Relaxed surfaces of V5B12Ru3 (P-6m2)

Miller indices refer to the conventional cell with roughly a = 2.9 Å, c = 23.3 Å. A slab's termination, or an adsorbate's site, needn't be the most stable one. Unless it was free, the lattice is the bulk crystal's, which may come from another functional.

A (10-18) slab (72 B, 18 Ru and 30 V atoms), relaxed in r2SCAN with the first 40 atoms held:
120
Lattice="2.9397 0 0 0 30.9679 0 0 0 25.0934" pbc="T T F"
B 1.47 7.987 11.116
B 0 4.255 11.237
B 0 11.902 11.154
B 1.47 15.866 11.235
B 1.47 0.481 11.322
B 0 19.839 11.324
B 1.47 23.802 11.405
B 0 27.717 11.443
Ru 1.47 5.879 11.528
V 0 9.686 11.472
V 1.47 13.621 11.528
Ru 0 2.089 11.599
V 0 17.573 11.599
V 1.47 21.525 11.67
V 0 25.461 11.726
Ru 1.47 29.267 11.67
B 1.47 11.326 11.778
B 0 15.315 11.881
B 1.47 19.273 11.957
B 0 23.262 12.06
B 0 6.313 13.033
B 1.47 10.228 13.072
B 1.47 2.581 13.155
B 0 14.192 13.153
B 1.47 18.164 13.242
B 0 29.775 13.24
B 0 22.128 13.322
Ru 0 4.205 13.446
V 1.47 8.011 13.39
V 0 11.947 13.446
B 1.47 26.043 13.361
Ru 1.47 0.415 13.517
V 1.47 15.899 13.517
V 0 19.851 13.588
V 1.47 23.786 13.644
Ru 0 27.593 13.588
B 0 9.652 13.695
B 1.47 13.641 13.799
B 0 17.599 13.874
B 1.47 21.588 13.978
B 0 15.329 7.302
B 1.47 19.294 7.4
B 0 23.236 7.476
B 1.47 27.169 7.528
B 1.47 14.66 7.621
V 0 13.038 7.739
B 1.47 6.935 7.846
Ru 1.47 9.14 7.784
B 0 10.739 7.844
V 1.47 16.945 7.764
B 0 18.641 7.771
V 0 20.896 7.841
Ru 1.47 1.609 7.927
B 0 3.192 7.938
Ru 0 5.363 7.853
B 1.47 22.588 7.86
V 1.47 24.827 7.905
V 0 28.732 7.934
B 0 26.535 7.991
B 1.47 30.459 8.13
B 0 9.594 9.222
B 1.47 13.606 9.18
B 1.47 5.835 9.336
B 0 17.584 9.269
B 0 2.076 9.417
B 1.47 21.544 9.355
B 0 25.479 9.438
V 1.47 11.355 9.524
B 1.47 29.304 9.521
Ru 0 7.528 9.619
V 0 15.311 9.603
Ru 1.47 3.73 9.705
V 1.47 19.269 9.678
V 0 23.21 9.75
V 1.47 27.121 9.787
Ru 0 30.892 9.751
B 0 13.056 9.881
B 1.47 17.003 9.943
B 0 20.959 10.021
B 1.47 24.928 10.115
B 1.47 4.678 14.946
B 0 8.561 15.014
B 0 0.962 15.061
B 1.47 12.506 15.092
B 1.47 28.205 15.119
B 0 16.458 15.168
Ru 1.47 2.591 15.32
V 0 6.349 15.298
B 1.47 20.431 15.255
B 0 24.395 15.258
V 1.47 10.261 15.361
V 0 14.192 15.437
Ru 1.47 26.03 15.445
Ru 0 29.791 15.372
V 1.47 18.147 15.5
V 0 22.114 15.542
B 1.47 7.962 15.658
B 0 11.924 15.762
B 1.47 15.873 15.836
B 0 19.852 15.942
B 1.47 23.747 16.143
B 0 3.076 16.804
B 1.47 30.474 16.888
B 0 26.731 17.038
Ru 0 0.946 17.142
V 1.47 4.692 17.149
B 1.47 6.917 17.125
V 0 8.631 17.202
Ru 1.47 28.205 17.167
B 0 10.867 17.252
V 1.47 12.559 17.272
B 1.47 14.811 17.344
V 0 16.491 17.342
Ru 0 24.666 17.34
V 1.47 20.321 17.394
B 0 6.237 17.518
B 0 18.754 17.47
B 1.47 10.216 17.637
B 0 14.16 17.715
B 1.47 18.103 17.795

A (1 1 -2 16) slab (120 B, 30 Ru and 50 V atoms), relaxed in r2SCAN:
200
Lattice="5.0917 0 0 0 33.1252 0 0 0 24.2301" pbc="T T F"
B 3.42 15.344 7.347
B 1.768 19.559 7.331
B 3.416 19.56 7.333
B 1.757 23.783 7.336
B 3.406 23.779 7.333
B 1.778 15.344 7.351
B 1.746 27.99 7.39
B 3.393 28.014 7.406
V 2.602 13.291 7.491
V 2.595 17.383 7.51
V 2.586 21.586 7.496
V 2.578 25.788 7.505
V 2.564 29.915 7.67
Ru 2.587 0.912 7.799
Ru 2.583 4.899 7.812
Ru 2.68 8.982 7.792
B 4.29 10.111 8.229
B 0.89 14.212 8.226
B 4.311 14.214 8.223
B 0.888 18.441 8.219
B 4.301 18.443 8.219
B 0.882 22.661 8.221
B 4.287 22.663 8.221
B 4.205 2.031 8.283
B 4.202 6.011 8.302
B 0.879 26.894 8.308
B 4.269 26.881 8.282
B 0.869 2.029 8.362
B 0.865 6.015 8.374
B 0.901 10.054 8.367
V 0.051 16.346 8.43
V 0.045 20.554 8.412
V 0.035 24.758 8.416
V 0.012 28.989 8.434
B 0.842 31.102 8.436
B 4.22 31.082 8.416
V 0.052 12.116 8.548
Ru 5.032 0.002 8.704
Ru 5.04 3.994 8.729
Ru 5.043 8.021 8.71
B 1.74 13.202 9.439
B 3.46 13.203 9.441
B 3.45 21.678 9.448
V 2.59 11.078 9.479
V 2.599 15.334 9.505
B 1.734 17.461 9.459
B 3.458 17.46 9.459
V 2.594 19.557 9.491
B 1.727 21.68 9.451
V 2.583 23.761 9.485
B 1.722 25.89 9.469
B 3.44 25.908 9.485
V 2.589 27.951 9.524
B 1.721 0.902 9.621
Ru 2.559 7.008 9.637
B 1.724 8.946 9.565
B 1.714 30.02 9.614
Ru 2.573 32.004 9.57
Ru 2.556 2.967 9.654
B 1.733 4.935 9.652
B 0.908 12.173 10.532
B 4.287 12.165 10.527
V 0.051 14.288 10.536
B 0.901 16.391 10.507
B 4.292 16.391 10.507
V 0.049 18.508 10.523
B 0.895 20.614 10.503
B 4.288 20.618 10.504
V 0.043 22.723 10.507
B 4.283 24.835 10.51
B 0.887 24.853 10.527
V 0.038 26.922 10.485
Ru 0.03 1.973 10.65
B 4.264 7.954 10.6
V 0.059 10.096 10.578
B 4.298 29.015 10.581
Ru 0.02 30.998 10.562
B 4.273 33.066 10.622
B 4.277 3.967 10.664
Ru 0.037 6.012 10.668
V 2.587 25.886 11.546
Ru 2.586 0.906 11.622
B 1.721 2.924 11.624
B 1.743 6.924 11.615
V 2.588 9.04 11.639
B 1.743 11.13 11.592
B 3.438 11.111 11.573
V 2.598 13.256 11.59
B 1.747 15.364 11.595
B 3.446 15.367 11.596
V 2.597 17.48 11.586
B 1.746 19.592 11.589
B 3.444 19.589 11.588
V 2.591 21.698 11.564
B 1.736 23.814 11.583
B 3.437 23.83 11.601
B 1.724 27.983 11.6
Ru 2.593 29.947 11.554
B 1.746 31.992 11.595
Ru 2.597 4.96 11.682
Ru 0.052 28.941 12.548
B 4.292 1.909 12.635
B 4.27 5.918 12.63
B 0.891 10.071 12.63
B 4.282 10.087 12.647
B 0.898 14.312 12.642
B 4.292 14.309 12.641
V 0.051 16.421 12.644
B 0.9 18.534 12.634
B 4.293 18.537 12.635
V 0.052 20.645 12.64
B 4.289 22.771 12.638
V 0.042 24.861 12.591
B 4.289 26.977 12.615
B 4.267 30.977 12.606
Ru 0.04 32.995 12.608
Ru 0.047 3.954 12.676
V 0.041 8.015 12.684
V 0.046 12.203 12.666
B 0.892 22.79 12.657
B 1.727 0.835 13.608
B 1.752 4.886 13.649
B 1.718 25.947 13.63
Ru 2.583 27.889 13.562
B 1.731 29.934 13.566
Ru 2.576 31.928 13.58
Ru 2.566 2.903 13.669
V 2.584 6.979 13.745
B 3.432 9.048 13.703
B 1.737 9.066 13.72
V 2.589 11.178 13.723
B 1.743 13.283 13.726
B 3.441 13.287 13.727
V 2.595 15.393 13.707
B 1.747 17.51 13.723
B 3.447 17.51 13.723
V 2.597 19.613 13.694
B 1.741 21.736 13.703
B 3.454 21.728 13.698
V 2.605 23.805 13.652
B 4.26 3.881 14.616
Ru 0.014 26.893 14.593
B 4.279 28.966 14.578
Ru 0.01 30.934 14.576
B 4.267 32.999 14.609
Ru 0.027 1.897 14.66
V 0.043 5.95 14.706
B 0.894 7.993 14.745
V 0.038 10.14 14.745
V 0.048 14.344 14.739
V 0.053 18.567 14.725
B 4.27 24.955 14.665
B 4.268 8.011 14.761
B 0.905 12.223 14.782
B 4.273 12.221 14.779
B 0.912 16.441 14.771
B 4.28 16.44 14.771
B 0.915 20.698 14.789
B 4.286 20.699 14.791
V 0.044 22.823 14.751
Ru 2.486 0.773 15.526
Ru 2.497 25.88 15.52
Ru 2.494 29.907 15.501
V 2.598 21.785 15.682
B 1.674 2.819 15.814
B 3.388 2.799 15.794
V 2.557 4.912 15.796
V 2.581 9.143 15.814
V 2.59 13.347 15.818
V 2.597 17.555 15.8
B 1.723 7.02 15.949
B 3.424 7.007 15.922
B 3.447 23.847 15.863
B 1.656 27.89 15.928
B 3.411 27.886 15.856
B 1.659 31.87 15.947
B 3.415 31.872 15.868
B 1.741 11.238 16.009
B 3.428 11.24 16.009
B 1.755 15.458 16.011
B 3.434 15.46 16.011
B 1.765 19.687 16.007
B 3.436 19.689 16.004
B 1.745 23.79 16.001
Ru 0.134 24.919 16.438
Ru 0.038 29.002 16.419
Ru 0.041 32.989 16.431
V 0.018 3.986 16.56
V 0.032 8.113 16.725
V 0.04 12.315 16.734
V 0.05 16.518 16.72
V 0.056 20.61 16.739
B 0.847 5.887 16.824
B 4.292 5.911 16.84
B 0.86 10.122 16.897
B 4.303 10.118 16.894
B 0.871 14.341 16.897
B 4.314 14.342 16.899
B 0.874 18.557 16.883
B 4.324 18.557 16.879

A (10-14) slab (60 B, 15 Ru and 25 V atoms), relaxed in r2SCAN with the first 50 atoms held:
100
Lattice="2.9397 0 0 0 25.454 0 0 0 28.5768" pbc="T T F"
B 1.47 17.514 11.589
B 0 24.127 11.698
V 0 15.858 11.792
V 0 3.485 11.946
Ru 1.47 9.671 11.869
V 1.47 22.398 11.869
B 1.47 14.131 11.964
B 0 20.661 12.037
B 1.47 1.807 12.14
B 0 8.055 12.089
B 1.47 20.33 12.818
B 0 1.49 12.927
Ru 1.47 12.245 12.993
V 0 18.609 12.993
Ru 0 6.079 13.079
V 1.47 25.169 13.079
B 0 10.609 13.204
B 1.47 16.857 13.154
B 1.47 4.533 13.33
B 0 23.457 13.257
B 0 16.495 13.922
B 1.47 23.108 14.031
V 1.47 14.839 14.125
Ru 0 8.653 14.202
V 0 21.38 14.202
V 1.47 2.467 14.28
B 0 13.112 14.297
B 1.47 7.036 14.423
B 1.47 19.642 14.37
B 0 0.788 14.473
B 0 19.312 15.152
B 1.47 0.471 15.26
Ru 0 11.227 15.326
V 1.47 17.59 15.326
Ru 1.47 5.061 15.412
V 0 24.151 15.412
B 1.47 9.59 15.538
B 0 15.839 15.487
B 1.47 22.439 15.59
B 0 3.515 15.663
B 1.47 15.477 16.255
B 0 22.09 16.364
Ru 1.47 7.634 16.536
V 0 13.821 16.458
V 1.47 20.361 16.536
V 0 1.448 16.613
B 1.47 12.094 16.63
B 0 18.624 16.703
B 0 6.018 16.756
B 1.47 25.224 16.806
B 1.47 3.836 7.471
V 0 5.432 7.525
B 0 3.363 8.09
V 1.47 1.697 8.505
B 0 0.056 8.574
Ru 0 7.967 8.575
B 1.47 6.489 8.751
B 1.47 25.013 9.137
V 1.47 4.451 9.634
V 0 23.396 9.634
Ru 0 10.588 9.699
B 1.47 21.73 9.7
B 0 2.772 9.774
B 1.47 9.022 9.756
B 0 21.228 10.265
B 1.47 2.461 10.578
V 0 0.721 10.754
Ru 1.47 7.049 10.813
Ru 0 13.22 10.786
V 1.47 19.62 10.772
B 1.47 11.636 10.855
B 0 17.947 10.872
B 1.47 24.473 10.878
B 0 5.507 11.025
B 1.47 3.021 16.57
B 1.47 18.298 17.523
B 0 24.805 17.537
Ru 1.47 10.248 17.622
V 0 16.593 17.648
V 1.47 23.141 17.631
Ru 0 4.203 17.748
B 0 8.603 17.816
B 1.47 14.872 17.836
B 0 21.535 18.138
B 0 14.532 18.627
B 1.47 21.039 18.703
V 1.47 12.876 18.819
V 0 19.378 18.762
B 1.47 5.138 18.904
Ru 0 6.666 18.889
B 0 11.228 18.982
B 1.47 17.779 19.267
Ru 0 9.216 19.84
B 0 17.291 19.83
V 1.47 15.656 19.886
B 1.47 7.739 19.978
B 1.47 10.897 19.969
B 0 14.055 20.367
V 0 12.029 21.015
B 1.47 13.591 20.983

A (10-13) slab (60 B, 15 Ru and 25 V atoms), relaxed in r2SCAN with the first 59 atoms held:
100
Lattice="2.9397 0 0 1.4698 24.5466 0 0 0 30.1499" pbc="T T F"
B 1.47 17.568 11.698
V 2.94 4.142 11.767
Ru 1.47 12.962 11.976
B 1.47 23.875 11.977
B 1.47 2.49 12.119
B 2.94 11.353 12.342
V 2.94 22.17 12.312
B 2.94 17.281 12.497
Ru 2.94 6.832 12.648
B 1.47 20.456 12.644
B 2.94 2.249 12.933
V 1.47 15.652 12.857
B 1.47 5.317 13.045
B 2.94 13.949 13.192
V 1.47 0.497 13.252
Ru 2.94 9.501 13.522
B 2.94 20.202 13.453
B 1.47 23.356 13.593
V 1.47 18.505 13.791
B 1.47 7.913 13.894
B 2.94 16.776 14.118
V 1.47 3.35 14.187
Ru 2.94 12.17 14.395
B 2.94 23.083 14.396
B 2.94 1.697 14.538
V 1.47 21.378 14.731
B 1.47 10.561 14.762
B 1.47 16.489 14.916
Ru 1.47 6.04 15.067
B 2.94 19.664 15.063
V 2.94 14.86 15.276
B 1.47 1.457 15.353
B 2.94 4.525 15.464
B 1.47 13.157 15.611
V 1.47 24.252 15.672
Ru 1.47 8.709 15.941
B 1.47 19.41 15.873
B 2.94 22.564 16.012
V 2.94 17.713 16.21
B 2.94 7.12 16.314
B 1.47 15.984 16.537
V 2.94 2.558 16.606
Ru 1.47 11.378 16.815
B 1.47 22.29 16.816
B 1.47 0.905 16.958
B 2.94 9.769 17.181
V 2.94 20.586 17.151
B 2.94 15.697 17.336
Ru 2.94 5.248 17.487
B 1.47 18.872 17.483
V 1.47 14.068 17.695
B 2.94 0.664 17.772
B 1.47 3.733 17.884
B 2.94 12.365 18.031
V 2.94 23.459 18.091
B 2.94 18.618 18.292
Ru 2.94 7.917 18.36
B 1.47 21.772 18.432
V 1.47 16.921 18.629
B 1.47 3.942 7.451
B 2.94 3.783 7.979
V 1.47 2.043 8.519
B 2.94 0.411 8.741
B 2.94 24.521 9.343
V 1.47 4.9 9.377
B 2.94 3.253 9.671
V 1.47 22.944 9.99
B 2.94 21.293 10.217
Ru 1.47 7.54 10.346
B 1.47 3.007 10.49
B 2.94 6.083 10.621
B 1.47 20.845 10.825
V 2.94 1.277 10.868
B 2.94 24.138 11.125
Ru 1.47 10.222 11.255
B 2.94 8.69 11.451
V 2.94 19.281 11.479
B 1.47 6.363 18.726
B 2.94 3.305 18.82
V 1.47 1.81 18.864
B 2.94 15.238 18.967
Ru 2.94 10.622 19.194
B 2.94 21.449 19.205
V 1.47 19.793 19.447
B 1.47 9.005 19.55
B 1.47 14.974 19.79
Ru 1.47 4.622 19.884
V 2.94 13.35 20.138
B 2.94 18.264 20.103
B 1.47 11.728 20.453
B 1.47 17.836 20.718
Ru 1.47 7.188 20.798
B 2.94 5.66 20.928
V 2.94 16.214 20.935
Ru 1.47 9.812 21.504
B 2.94 11.493 21.468
B 1.47 14.667 21.567
B 2.94 8.354 21.784
B 2.94 14.263 22.224
V 1.47 12.714 22.405
